Relaxed surfaces of AuAsCu2S4 (I-42m)

Miller indices refer to the conventional cell with roughly a = 5.5 Å, c = 10.2 Å. A slab's termination, or an adsorbate's site, needn't be the most stable one. Unless it was free, the lattice is the bulk crystal's, which may come from another functional.

A (101) slab (3 As, 3 Au, 6 Cu and 12 S atoms), relaxed in r2SCAN+rVV10 with the first 8 atoms held:
24
Lattice="5.4401 0 0 -2.72 5.8211 0 0 0 27.9967" pbc="T T F"
Au 2.72 3.279 11.92
S 1.26 1.388 12.572
Cu 0 5.554 13.122
S -1.26 3.806 13.85
As 0 2.008 14.324
S 4.18 0.211 14.799
Cu 2.72 4.283 15.527
S 1.26 2.628 16.077
S 0.999 3.827 7.45
Au 2.649 5.333 7.888
Cu 2.467 2.654 8.643
S 1.544 0.648 9.005
As 0.018 4.521 9.489
S -1.257 2.706 10.008
Cu 0.014 0.937 10.716
S 1.269 5.165 11.301
Au 2.837 0.659 16.975
S -1.469 4.701 17.327
Cu 0.163 3.255 17.985
S 4.361 1.448 18.628
As 2.818 5.373 19.197
Cu 2.429 1.73 19.645
S 1.464 3.713 19.754
S 1.417 0.091 20.761

A (110) slab (3 As, 3 Au, 6 Cu and 12 S atoms), relaxed in r2SCAN+rVV10 with the first 8 atoms held:
24
Lattice="6.4252 0 0 -1.8193 6.1623 0 0 0 23.9786" pbc="T T F"
As 0 0 10.957
S -0.029 2.245 10.957
Au 2.303 3.081 10.957
S 2.444 5.554 10.957
S -0.724 5.344 12.738
Cu 3.213 0 12.88
Cu -0.91 3.081 12.88
S 3.398 2.263 13.022
As 2.412 2.999 6.942
S 0.189 2.605 7.088
S 2.161 5.244 7.088
Au 5.87 0.415 7.328
S 3.347 2.301 8.922
Cu 3.192 0.005 9.009
Cu 5.505 3.1 9.009
S -0.752 5.364 9.149
S 0.127 2.277 14.747
S 2.458 5.396 14.747
As 2.286 3.094 14.811
Au -1.687 6.063 15.516
Cu 2.872 0.153 16.205
Cu 5.273 3.364 16.205
S 3.327 2.316 16.581
S -0.398 5.1 17.259

A (213) slab (6 As, 6 Au, 12 Cu and 24 S atoms), relaxed in r2SCAN+rVV10 with the first 18 atoms held:
48
Lattice="6.4252 0 0 2.303 11.9443 0 0 0 25.8894" pbc="T T F"
Cu 7.335 8.496 10.841
S 0.724 0.617 11.079
Au 4.122 10.355 11.337
S 3.981 2.284 11.742
Cu 5.032 0.269 11.833
S 7.149 4.059 11.998
As 1.819 2.127 12.33
S 4.151 6.059 12.514
Cu 5.032 3.985 12.826
S 7.149 8.05 13.064
Au 1.819 5.843 13.322
S 3.981 9.717 13.726
Cu 5.032 7.702 13.818
S 7.149 11.492 13.983
As 8.245 9.56 14.314
S 1.848 1.548 14.499
Cu 5.032 11.418 14.81
S 4.847 3.538 15.048
S 5.461 9.992 7.032
S 2.266 11.459 7.677
S 6.84 3.074 8.071
S 3.278 1.349 8.228
Au 6.063 8.124 8.183
Cu 3.614 9.847 8.37
As 6.595 11.391 8.415
Au 4.71 3.444 8.846
Cu 1.092 1.101 8.856
S 2.992 5.037 9.127
Cu 7.268 4.441 9.721
S 6.369 6.606 9.849
S 3.015 8.537 10.024
As 4.099 6.541 10.338
S 6.501 10.582 10.545
Au 5.974 1.244 15.652
S 1.67 5.039 15.675
Cu 2.823 3.048 15.903
S 4.914 7.002 15.997
Cu 2.721 6.884 16.099
As 5.932 4.996 16.377
S 1.875 8.897 16.49
Au 5.87 9.05 16.816
S 4.772 11.073 17.061
Cu 2.567 10.887 17.197
S 5.614 0.64 18.018
S 2.594 2.506 18.071
Cu 6.795 2.511 18.056
S 5.833 4.491 18.422
As 3.366 0.529 18.667

A (211) slab (5 As, 5 Au, 10 Cu and 20 S atoms), relaxed in r2SCAN+rVV10 with the first 16 atoms held:
40
Lattice="6.4252 0 0 -0.4836 10.0119 0 0 0 26.8336" pbc="T T F"
Cu 5.032 4.95 11.253
S 2.914 5.652 11.699
Au 4.122 1.367 11.845
S 1.791 2.138 12.166
Cu 2.729 7.795 12.437
S 0.611 8.605 12.621
As 1.819 4.211 13.029
S 6.083 4.773 13.263
Cu 0.91 0.628 13.621
S 5.217 1.329 14.066
Au 5.942 7.056 14.213
S 3.61 7.828 14.534
Cu 5.032 3.472 14.805
S 2.914 4.283 14.988
As 3.639 9.901 15.397
S 1.961 0.451 15.63
S 3.937 1.15 7.238
Au 5.975 0.442 7.976
As 4.146 3.262 8.162
S 1.937 3.435 8.46
Cu 3.024 10.001 9.089
S 0.807 9.948 9.352
Au 1.334 5.331 9.665
S 5.778 6.531 9.734
Cu 0.888 2.153 10.026
S 5.13 2.924 10.231
As 5.989 8.51 10.669
S 3.809 9.071 10.93
Cu 2.956 6.311 16.143
S 0.745 6.934 16.415
Cu 0.078 9.033 16.599
Au 2.169 2.767 16.733
S 6.071 3.442 16.794
S 4.62 9.968 17.367
As 6.146 5.469 17.813
Cu 4.542 2.275 17.879
S 4.05 6.178 18.133
Cu 2.905 4.362 18.738
S 2.713 2.219 19.03
S 0.928 5.312 19.56

A (001) slab (3 As, 3 Au, 6 Cu and 12 S atoms), relaxed in r2SCAN+rVV10:
24
Lattice="5.4401 0 0 0 5.4401 0 0 0 29.6596" pbc="T T F"
Cu 0 2.72 8.138
S 3.749 1.437 8.251
S 1.691 4.003 8.251
Au 0 0 9.036
As 2.72 2.72 9.802
S 1.429 1.441 11.05
S 4.011 3.999 11.05
Cu 2.72 0 12.243
Cu 0 2.72 12.258
S 4.178 1.258 13.466
S 1.262 4.183 13.466
As 0 0 14.83
Au 2.72 2.72 14.83
S 1.262 1.258 16.193
S 4.178 4.183 16.193
Cu 2.72 0 17.417
Cu 0 2.72 17.402
S 4.011 1.441 18.61
S 1.429 3.999 18.61
As 2.72 2.72 19.858
Au 0 0 20.624
S 1.691 1.437 21.409
S 3.749 4.003 21.409
Cu 0 2.72 21.521

A (312) slab (7 As, 7 Au, 14 Cu and 28 S atoms), relaxed in r2SCAN+rVV10 with the first 24 atoms held:
56
Lattice="6.4252 0 0 -2.7866 14.5287 0 0 0 27.5856" pbc="T T F"
Au 4.122 0.577 12.005
Cu 5.032 4.209 12.005
As -0.484 7.841 12.005
Cu 0.426 11.473 12.005
S 3.78 8.357 12.327
S -1.691 12.243 12.318
S 1.791 1.286 12.447
S 2.914 4.828 12.558
As 1.819 3.19 13.636
Cu 2.729 6.823 13.636
Au 3.639 10.455 13.636
Cu -1.877 14.087 13.636
S 0.611 7.592 13.949
S -0.342 3.707 13.958
S 1.307 11.164 14.079
S 5.217 0.178 14.19
Cu 5.032 2.172 15.268
Au -0.484 5.804 15.268
Cu 0.426 9.436 15.268
As 1.336 13.069 15.268
S 2.914 2.941 15.581
S -0.826 13.585 15.59
S 3.61 6.513 15.71
S -1.691 10.056 15.822
S 3.936 1.188 7.413
Au 5.979 0.369 8.013
As 4.156 3.115 8.699
S 3.47 10.827 8.904
S 1.946 3.253 9
Cu 0.731 14.272 9.048
S -1.484 14.201 9.291
Au -0.907 10.075 9.552
Cu 0.918 1.726 10.341
As 3.672 12.6 10.36
Au 1.327 4.898 10.545
Cu 3.007 9.425 10.571
S 5.137 2.392 10.661
S 1.476 13.01 10.698
S -0.678 6.046 10.752
S 0.797 9.44 10.906
Cu -2.257 12.102 16.387
Au 2.146 1.183 17.041
As 3.607 8.398 16.966
Cu 3.021 4.759 17.072
S 6.058 1.803 17.229
S 1.514 9.05 17.269
S 2.27 12.844 17.254
S 0.808 5.292 17.38
Cu 0.155 7.365 17.751
Cu 4.506 0.509 18.113
As -0.232 3.658 18.541
S 4.688 8.02 18.748
S 4.094 4.279 19.003
S 2.672 0.243 19.219
Cu 2.95 2.389 19.284
S 0.981 3.207 20.24

A (103) slab (8 As, 8 Au, 16 Cu and 32 S atoms), relaxed in r2SCAN+rVV10 with the first 22 atoms held:
64
Lattice="10.0236 0 0 2.9525 10.4719 0 0 0 25.8282" pbc="T T F"
S 3.453 3.37 11.115
S 4.929 8.606 11.115
Cu 4.702 1.5 11.463
Cu 6.178 6.736 11.463
S 6.852 2.203 11.704
S 8.328 7.439 11.704
As 8.237 0.504 12.189
As 9.714 5.74 12.189
S 10.307 1.229 12.673
S 11.783 6.465 12.673
Cu 3.226 4.743 12.914
Cu 4.702 9.979 12.914
S 3.79 0.449 13.262
S 5.267 5.684 13.262
Au 6.761 3.746 13.64
Au 8.237 8.982 13.64
S 9.048 4.618 14.017
S 10.524 9.854 14.017
Cu 10.297 2.749 14.365
Cu 11.773 7.985 14.365
S 2.423 3.452 14.606
S 3.899 8.688 14.606
S 5.58 8.281 7.493
S 4.223 2.958 7.558
S 7.996 2.434 7.821
Au 7.753 7.636 7.844
S 10.019 7.505 8.037
Cu 2.367 2.064 8.119
Au 6.031 1.346 8.464
S 2.855 6.013 8.561
S 0.79 0.716 8.688
Cu 8.516 0.693 8.954
As 4.241 4.414 9.243
Cu 10.766 5.763 9.16
As 5.53 9.65 9.16
S 6.24 5.199 9.724
Cu 7.679 3.438 9.822
Cu 9.228 8.626 9.844
S 7.732 10.363 9.861
S 9.707 4.344 10.444
S 11.221 9.555 10.467
Au 1.459 2.135 10.594
Au 2.943 7.22 10.658
As 3.786 1.764 15.06
As 5.19 6.993 15.084
S 5.93 2.348 15.567
S 7.329 7.664 15.565
Cu 8.872 6 15.838
Cu 7.431 0.597 15.962
S 10.864 6.931 16.14
S 9.267 1.94 16.167
Cu 6.062 4.261 16.585
S 2.947 0.481 16.65
Cu 7.584 9.474 16.766
S 4.527 5.853 16.855
Au 2.271 5.004 16.979
Au 9.909 0.004 17.277
S 7.929 4.944 17.585
S 9.519 9.886 17.664
Cu 1.932 2.002 17.765
As 8.964 3.071 18.173
As 10.642 7.972 18.224
S 1.065 3.765 18.622
S 2.688 8.625 18.612

A (111) slab (6 As, 6 Au, 12 Cu and 24 S atoms), relaxed in r2SCAN+rVV10 with the first 20 atoms held:
48
Lattice="7.6934 0 0 -3.8467 10.9884 0 0 0 24.6077" pbc="T T F"
Cu 1.923 1.737 10.291
Cu 5.77 1.737 10.291
S -2.065 8.361 10.713
S 2.065 8.361 10.713
Au 0 9.642 11.192
As 3.847 9.642 11.192
S 0 5.478 11.538
S 3.847 5.379 11.803
Cu -1.923 6.558 12.093
Cu 1.923 6.558 12.093
S 2.065 2.194 12.515
S 5.628 2.194 12.515
Au 0 3.474 12.994
As 3.847 3.474 12.994
S 3.847 10.299 13.339
S 0 10.199 13.605
Cu 1.923 0.391 13.894
Cu 5.77 0.391 13.894
S -1.782 7.014 14.317
S 1.782 7.014 14.317
S -1.653 9.606 7.134
S 1.653 9.606 7.134
As 3.847 0.099 7.51
Au 3.847 10.192 7.648
S 3.847 6.919 7.675
S 0 6.616 8.155
Cu -1.953 7.756 8.484
Cu 1.953 7.756 8.484
S 1.815 3.588 8.967
S 5.878 3.588 8.967
Au 3.847 5.001 8.996
As 0 4.795 9.392
S 3.847 0.623 9.741
S 0 0.556 9.941
As 0 8.293 14.813
S 3.847 4.132 15.231
Cu 1.8 4.989 15.152
Cu 5.893 4.989 15.152
Au 3.847 8.028 15.488
S 0 3.813 15.558
S 1.749 0.775 16.148
S 5.945 0.775 16.148
Au 3.847 1.87 16.106
S 0 8.798 16.946
As 0 2.011 16.98
Cu -2.04 9.679 16.951
Cu 2.04 9.679 16.951
S 3.847 8.825 17.742

A (112) slab (4 As, 4 Au, 8 Cu and 16 S atoms), relaxed in r2SCAN+rVV10 with the first 16 atoms held:
32
Lattice="6.4252 0 0 0 7.6934 0 0 0 24.2991" pbc="T T F"
S 4.151 0 10.191
S 0.724 2.065 10.208
S 0.724 5.628 10.208
S 3.981 3.847 10.418
Au 1.819 0 11.027
Cu 5.032 1.923 11.027
As 1.819 3.847 11.027
Cu 5.032 5.77 11.027
S 4.847 1.782 13.289
S 1.848 3.847 13.272
S 4.847 5.912 13.289
S 1.678 0 13.499
As 5.942 0 14.108
Cu 2.729 1.923 14.108
Au 5.942 3.847 14.108
Cu 2.729 5.77 14.108
S 0.22 3.847 6.95
S 3.081 1.812 7.203
S 3.081 5.881 7.203
S 6.281 0 7.285
Au 4.403 3.847 7.565
As 4.142 0 7.938
Cu 0.884 1.951 7.876
Cu 0.884 5.742 7.876
S 5.913 0 16.365
S 2.519 2.147 16.385
S 2.519 5.546 16.385
Cu 0.331 2.027 16.555
Cu 0.331 5.666 16.555
Au 3.401 0 16.683
S 5.599 3.847 16.728
As 3.487 3.847 17.565

A (114) slab (5 As, 5 Au, 10 Cu and 20 S atoms), relaxed in r2SCAN+rVV10 with the first 16 atoms held:
40
Lattice="7.6934 0 0 3.8467 9.2561 0 0 0 23.8566" pbc="T T F"
S 1.782 2.101 10.263
S 5.912 2.101 10.263
Cu 5.77 9.088 10.33
Cu 9.617 9.088 10.33
Au 3.847 2.862 11.4
As 7.693 2.862 11.4
S 3.847 5.338 11.388
S 7.693 5.102 11.545
S 5.912 8.16 12.402
S 9.475 8.16 12.402
Cu 5.77 5.891 12.469
Cu 9.617 5.891 12.469
S 7.693 2.141 13.526
Au 3.847 8.92 13.538
As 7.693 8.92 13.538
S 3.847 1.905 13.684
S 7.693 2.574 6.764
As 3.847 0.096 7.177
S 3.847 2.226 7.384
Au 7.693 0.511 7.729
Cu 1.78 2.974 8.095
Cu 5.914 2.974 8.095
S 5.626 5.248 8.097
S 9.761 5.248 8.097
Au 7.693 6.088 9.106
As 3.847 5.918 9.194
S 7.693 8.547 9.253
S 3.847 8.221 9.423
S 2.217 4.91 14.578
S 5.476 4.91 14.578
Cu 1.949 2.521 14.774
Cu 5.744 2.521 14.774
Au 7.693 5.315 15.05
S 7.693 8.271 15.661
S 3.847 7.931 15.874
Cu 1.865 0.01 15.985
Cu 5.829 0.01 15.985
As 3.847 5.654 16.035
S 1.06 1.909 16.741
S 6.633 1.909 16.741
